Relaxed structures: P31c Ge3N4(10-10) on P63/mmc WSe2(0001)

2 cells of Ge3N4(10-10) on 10 of WSe2(0001), with [0001] along [1-100]; the film is strained by +0.5% and −3.7% in the plane and +1.1% along its normal. The learned potential PET-MAD placed the film on the substrate, for up to three pairs of terminations. DFT then relaxed up to 6 Å on each side of the interface, with the rest of the substrate held and the rest of the film rigid, and the same atoms of each slab alone.

The interface (72 Ge, 96 N, 80 Se and 40 W atoms), relaxed in r2SCAN+rVV10:
288
Lattice="0 5.7146 0 -16.4966 0 0 0 0 60.48" pbc="T T F"
Se -14.841 0.946 7.134
Se -11.541 0.946 7.134
Se -8.242 0.946 7.134
Se -4.942 0.946 7.134
Se -1.643 0.946 7.134
Se -16.49 3.803 7.134
Se -13.191 3.803 7.134
Se -9.892 3.803 7.134
Se -6.592 3.803 7.134
Se -3.293 3.803 7.134
W -16.493 1.898 8.798
W -13.194 1.898 8.798
W -9.894 1.898 8.798
W -6.595 1.898 8.798
W -3.296 1.898 8.798
W -14.843 4.755 8.798
W -11.544 4.755 8.798
W -8.245 4.755 8.798
W -4.945 4.755 8.798
W -1.646 4.755 8.798
Se -14.843 0.945 10.458
Se -11.544 0.945 10.458
Se -8.245 0.945 10.458
Se -4.945 0.945 10.458
Se -1.646 0.945 10.458
Se -16.493 3.803 10.458
Se -13.193 3.803 10.458
Se -9.894 3.803 10.458
Se -6.595 3.803 10.458
Se -3.296 3.803 10.458
Se -13.197 1.905 13.774
Se -9.898 1.905 13.774
Se -6.599 1.905 13.774
Se -3.299 1.905 13.774
Se 0 1.905 13.774
Se -14.847 4.762 13.774
Se -11.548 4.762 13.774
Se -8.248 4.762 13.774
Se -4.949 4.762 13.774
Se -1.65 4.762 13.774
W -14.847 0.952 15.441
W -11.548 0.952 15.441
W -8.248 0.952 15.441
W -4.949 0.952 15.441
W -1.65 0.952 15.441
W -13.197 3.81 15.441
W -9.898 3.81 15.441
W -6.599 3.81 15.441
W -3.299 3.81 15.441
W 0 3.81 15.441
Se -13.197 1.905 17.107
Se -9.898 1.905 17.107
Se -6.599 1.905 17.107
Se -3.299 1.905 17.107
Se 0 1.905 17.107
Se -14.847 4.762 17.107
Se -11.548 4.762 17.107
Se -8.248 4.762 17.107
Se -4.949 4.762 17.107
Se -1.65 4.762 17.107
Se -14.847 0.952 20.316
Se -11.548 0.952 20.316
Se -8.248 0.952 20.316
Se -4.949 0.952 20.316
Se -1.65 0.952 20.316
Se -13.197 3.81 20.316
Se -9.898 3.81 20.316
Se -6.599 3.81 20.316
Se -3.299 3.81 20.316
Se 0 3.81 20.316
W -13.197 1.905 21.982
W -9.898 1.905 21.982
W -6.599 1.905 21.982
W -3.299 1.905 21.982
W 0 1.905 21.982
W -14.847 4.762 21.982
W -11.548 4.762 21.982
W -8.248 4.762 21.982
W -4.949 4.762 21.982
W -1.65 4.762 21.982
Se -14.847 0.952 23.649
Se -11.548 0.952 23.649
Se -8.248 0.952 23.649
Se -4.949 0.952 23.649
Se -1.65 0.952 23.649
Se -13.197 3.81 23.649
Se -9.898 3.81 23.649
Se -6.599 3.81 23.649
Se -3.299 3.81 23.649
Se 0 3.81 23.649
Se -8.24 2.842 26.858
Se -11.556 2.851 26.895
Se -4.931 2.855 26.883
Se -9.893 5.699 26.869
Se -6.592 5.696 26.868
Se -16.483 0.002 26.999
Se -13.222 0.001 26.984
Se -14.869 2.877 26.982
Se -1.609 2.87 26.972
Se -3.268 5.712 26.977
W -9.874 1.889 28.533
W -6.598 1.891 28.527
W -8.244 4.74 28.532
W -13.188 1.952 28.606
W -3.308 1.956 28.59
W -11.493 4.748 28.564
W -4.994 4.737 28.565
W -16.486 1.896 28.672
W -14.867 4.75 28.677
W -1.613 4.751 28.66
Se -13.108 0.031 30.217
Se -3.364 0.033 30.195
Se -11.48 2.849 30.22
Se -8.23 2.841 30.215
Se -5.002 2.847 30.243
Se -9.848 5.709 30.227
Se -6.64 5.713 30.213
Se -14.831 2.849 30.346
Se -1.662 2.845 30.309
Se -16.494 5.712 30.368
Ge -12.344 0.133 32.685
Ge -3.914 0.076 32.687
N -3.649 4.021 32.989
N -11.941 4.105 33.002
N -8.905 3.566 33.123
N -0.619 3.571 33.143
N -2.909 1.302 33.442
N -11.292 1.358 33.401
N -14.016 5.559 33.412
N -5.63 5.594 33.354
Ge -10.531 3.106 33.522
Ge -2.23 3.064 33.549
N -6.336 2.678 33.731
N -14.572 2.646 33.768
Ge -13.429 3.933 34.101
Ge -5.158 3.937 34.071
Ge -6.122 1.103 34.617
Ge -16.237 3.036 34.615
Ge -8.011 3.025 34.589
Ge -14.405 1.081 34.676
Ge -11.311 1.14 35.28
Ge -3.044 1.146 35.31
N -7.79 1.281 35.331
N -16.058 1.307 35.386
N -10.435 2.726 35.437
N -2.175 2.733 35.469
N -13.015 1.099 35.886
N -4.765 1.118 35.872
N -12.97 3.998 35.878
N -4.731 4.011 35.861
N -10.359 5.492 35.913
N -2.113 5.487 35.937
N -15.899 4.226 36.009
N -7.67 4.205 36.003
Ge -8.605 0.045 36.386
Ge -0.364 0.044 36.402
Ge -11.244 3.994 36.464
Ge -3.007 3.997 36.468
Ge -14.392 3.979 37.011
Ge -6.153 3.977 37.001
Ge -13.299 1.109 37.668
Ge -5.053 1.111 37.66
N -14.275 2.561 38.133
N -6.027 2.561 38.133
N -14.312 5.416 38.108
N -6.064 5.416 38.108
N -8.848 0.377 38.218
N -0.6 0.377 38.218
N -11.186 4.128 38.289
N -2.938 4.128 38.289
N -11.749 1.272 38.615
N -3.501 1.272 38.615
Ge -10.499 5.703 38.915
Ge -2.25 5.703 38.915
Ge -15.676 5.703 39.309
Ge -7.428 5.703 39.309
Ge -11.553 2.845 39.527
Ge -3.305 2.845 39.527
Ge -14.624 2.845 39.918
Ge -6.375 2.845 39.918
N -15.874 4.128 40.219
N -7.626 4.128 40.219
N -15.306 1.269 40.547
N -7.058 1.269 40.547
N -12.974 3.234 40.618
N -4.726 3.234 40.618
N -10.187 2.559 40.727
N -1.939 2.559 40.727
N -10.148 5.42 40.7
N -1.9 5.42 40.7
Ge -9.164 3.969 41.197
Ge -0.916 3.969 41.197
Ge -10.263 1.111 41.829
Ge -2.015 1.111 41.829
Ge -15.38 1.108 42.369
Ge -7.132 1.108 42.369
Ge -12.754 2.839 42.396
Ge -4.505 2.839 42.396
N -11.873 1.263 42.684
N -3.625 1.263 42.684
N -8.853 1.12 43.011
N -0.605 1.12 43.011
N -14.467 2.557 42.987
N -6.219 2.557 42.987
N -8.852 3.978 43.011
N -0.604 3.978 43.011
N -14.468 5.414 43.036
N -6.22 5.414 43.036
N -11.871 4.121 43.34
N -3.623 4.121 43.34
Ge -12.754 5.695 43.627
Ge -4.506 5.695 43.627
Ge -15.381 3.964 43.654
Ge -7.133 3.964 43.654
Ge -10.26 3.968 44.193
Ge -2.012 3.968 44.193
Ge -9.164 1.111 44.825
Ge -0.916 1.111 44.825
N -10.151 2.561 45.32
N -1.903 2.561 45.32
N -10.188 5.416 45.295
N -1.939 5.416 45.295
N -12.972 0.377 45.405
N -4.724 0.377 45.405
N -15.31 4.128 45.477
N -7.062 4.128 45.477
N -15.873 1.272 45.802
N -7.625 1.272 45.802
Ge -14.623 5.703 46.102
Ge -6.375 5.703 46.102
Ge -11.552 5.703 46.496
Ge -3.303 5.703 46.496
Ge -15.677 2.845 46.714
Ge -7.429 2.845 46.714
Ge -10.5 2.845 47.105
Ge -2.251 2.845 47.105
N -11.75 4.128 47.406
N -3.502 4.128 47.406
N -11.182 1.269 47.734
N -2.934 1.269 47.734
N -8.85 3.234 47.804
N -0.602 3.234 47.804
N -14.312 2.559 47.914
N -6.063 2.559 47.914
N -14.272 5.42 47.887
N -6.024 5.42 47.887
Ge -13.304 3.968 48.353
Ge -5.055 3.968 48.353
Ge -14.391 1.121 49.017
Ge -6.142 1.121 49.017
Ge -11.256 1.138 49.56
Ge -3.007 1.138 49.56
Ge -8.61 2.886 49.625
Ge -0.361 2.886 49.625
N -15.933 1.325 49.968
N -7.685 1.325 49.968
N -10.365 2.631 50.089
N -2.116 2.631 50.089
N -13.016 3.986 50.135
N -4.767 3.986 50.135
N -12.977 1.174 50.167
N -4.728 1.174 50.167
N -10.432 5.585 50.563
N -2.184 5.585 50.563
Ge -11.303 4.008 50.699
Ge -3.055 4.008 50.699
N -16.047 4.136 50.654
N -7.799 4.136 50.654
Ge -16.255 0.167 51.401
Ge -8.007 0.167 51.401
Ge -14.385 3.958 51.374
Ge -6.137 3.958 51.374
Ge -13.414 1.079 51.964
Ge -5.166 1.079 51.964
N -14.587 5.53 52.242
N -6.338 5.53 52.242
Ge -10.489 0.219 52.514
Ge -2.24 0.219 52.514
N -13.932 2.734 52.641
N -5.684 2.734 52.641
N -11.228 4.192 52.59
N -2.98 4.192 52.59
N -8.886 0.754 52.839
N -0.638 0.754 52.839
N -11.919 1.178 53.087
N -3.671 1.178 53.087
Ge -12.245 2.955 53.35
Ge -3.996 2.955 53.35

The strained slab of P31c Ge3N4(10-10) alone (72 Ge and 96 N atoms), relaxed in r2SCAN+rVV10:
168
Lattice="0 5.7146 0 -16.4966 0 0 0 0 34.56" pbc="T T F"
Ge -12.229 0.101 7.057
Ge -3.981 0.101 7.057
N -11.917 4.048 7.211
N -3.668 4.048 7.211
N -8.866 3.634 7.429
N -0.617 3.634 7.429
N -11.194 1.353 7.693
N -2.946 1.352 7.693
N -13.926 5.583 7.672
N -5.678 5.584 7.672
Ge -10.469 3.112 7.775
Ge -2.22 3.111 7.775
N -14.585 2.655 8.028
N -6.336 2.656 8.028
Ge -13.417 3.914 8.334
Ge -5.169 3.914 8.334
Ge -14.394 1.099 8.931
Ge -6.146 1.099 8.931
Ge -16.25 3.046 8.879
Ge -8.001 3.046 8.879
Ge -11.295 1.173 9.593
Ge -3.047 1.173 9.593
N -16.048 1.305 9.642
N -7.8 1.305 9.643
N -10.431 2.752 9.717
N -2.183 2.753 9.717
N -12.973 4.018 10.123
N -4.724 4.017 10.123
N -13.011 1.122 10.155
N -4.763 1.123 10.155
N -10.361 5.507 10.203
N -2.113 5.508 10.202
N -15.908 4.221 10.291
N -7.659 4.221 10.291
Ge -8.605 0.05 10.669
Ge -0.357 0.05 10.669
Ge -11.254 4.013 10.735
Ge -3.006 4.013 10.735
Ge -14.389 3.99 11.275
Ge -6.141 3.99 11.275
Ge -13.295 1.122 11.941
Ge -5.046 1.122 11.941
N -14.269 2.573 12.404
N -6.02 2.573 12.404
N -14.305 5.428 12.379
N -6.057 5.428 12.379
N -8.842 0.389 12.489
N -0.594 0.389 12.489
N -11.18 4.14 12.56
N -2.931 4.14 12.56
N -11.742 1.284 12.885
N -3.494 1.284 12.885
Ge -10.492 0.001 13.185
Ge -2.244 0.001 13.185
Ge -15.669 0.001 13.579
Ge -7.421 0.001 13.579
Ge -11.546 2.858 13.798
Ge -3.298 2.858 13.798
Ge -14.617 2.858 14.189
Ge -6.369 2.858 14.189
N -15.868 4.141 14.489
N -7.62 4.141 14.489
N -15.299 1.282 14.818
N -7.051 1.282 14.818
N -12.967 3.247 14.888
N -4.719 3.247 14.888
N -10.181 2.571 14.998
N -1.933 2.571 14.998
N -10.142 5.432 14.97
N -1.893 5.432 14.97
Ge -9.158 3.981 15.467
Ge -0.909 3.981 15.467
Ge -10.257 1.124 16.1
Ge -2.008 1.124 16.1
Ge -15.374 1.121 16.64
Ge -7.126 1.121 16.64
Ge -12.747 2.852 16.666
Ge -4.499 2.852 16.666
N -11.867 1.275 16.954
N -3.618 1.275 16.954
N -8.846 1.133 17.281
N -0.598 1.133 17.281
N -14.46 2.57 17.258
N -6.212 2.57 17.258
N -8.845 3.99 17.281
N -0.597 3.99 17.281
N -14.462 5.426 17.306
N -6.214 5.426 17.306
N -11.865 4.133 17.61
N -3.616 4.133 17.61
Ge -15.375 3.976 17.924
Ge -7.126 3.976 17.924
Ge -12.748 5.707 17.898
Ge -4.5 5.707 17.898
Ge -10.254 3.98 18.463
Ge -2.006 3.98 18.463
Ge -9.158 1.123 19.096
Ge -0.909 1.123 19.096
N -10.145 2.573 19.59
N -1.896 2.573 19.59
N -10.181 5.428 19.566
N -1.933 5.428 19.566
N -12.966 0.389 19.675
N -4.718 0.389 19.675
N -15.304 4.14 19.747
N -7.055 4.14 19.747
N -15.867 1.284 20.072
N -7.618 1.284 20.072
Ge -14.616 0.001 20.372
Ge -6.368 0.001 20.372
Ge -11.545 0.001 20.766
Ge -3.297 0.001 20.766
Ge -15.671 2.858 20.985
Ge -7.422 2.858 20.985
Ge -10.493 2.858 21.376
Ge -2.245 2.858 21.376
N -11.744 4.141 21.677
N -3.495 4.141 21.677
N -11.175 1.282 22.005
N -2.927 1.282 22.005
N -8.843 3.247 22.075
N -0.595 3.247 22.075
N -14.305 2.571 22.185
N -6.057 2.571 22.185
N -14.266 5.432 22.157
N -6.017 5.432 22.157
Ge -13.297 3.981 22.623
Ge -5.049 3.981 22.623
Ge -14.384 1.134 23.288
Ge -6.136 1.134 23.288
Ge -11.249 1.15 23.831
Ge -3.001 1.15 23.831
Ge -8.603 2.899 23.896
Ge -0.355 2.899 23.896
N -15.927 1.338 24.239
N -7.678 1.338 24.239
N -12.97 1.187 24.438
N -4.722 1.187 24.438
N -10.358 2.644 24.36
N -2.11 2.644 24.36
N -13.009 3.998 24.405
N -4.761 3.998 24.405
N -10.426 5.597 24.833
N -2.177 5.597 24.833
N -16.04 4.149 24.924
N -7.792 4.149 24.924
Ge -11.297 4.02 24.97
Ge -3.048 4.02 24.97
Ge -14.379 3.971 25.644
Ge -6.13 3.971 25.644
Ge -16.248 0.18 25.671
Ge -8 0.18 25.671
Ge -13.408 1.091 26.235
Ge -5.16 1.091 26.235
N -14.58 5.542 26.513
N -6.332 5.542 26.513
Ge -10.482 0.231 26.785
Ge -2.234 0.231 26.785
N -13.925 2.747 26.911
N -5.677 2.747 26.911
N -11.222 4.204 26.86
N -2.974 4.204 26.86
N -8.88 0.767 27.109
N -0.631 0.767 27.109
N -11.913 1.191 27.357
N -3.664 1.191 27.357
Ge -12.238 2.968 27.62
Ge -3.99 2.968 27.62
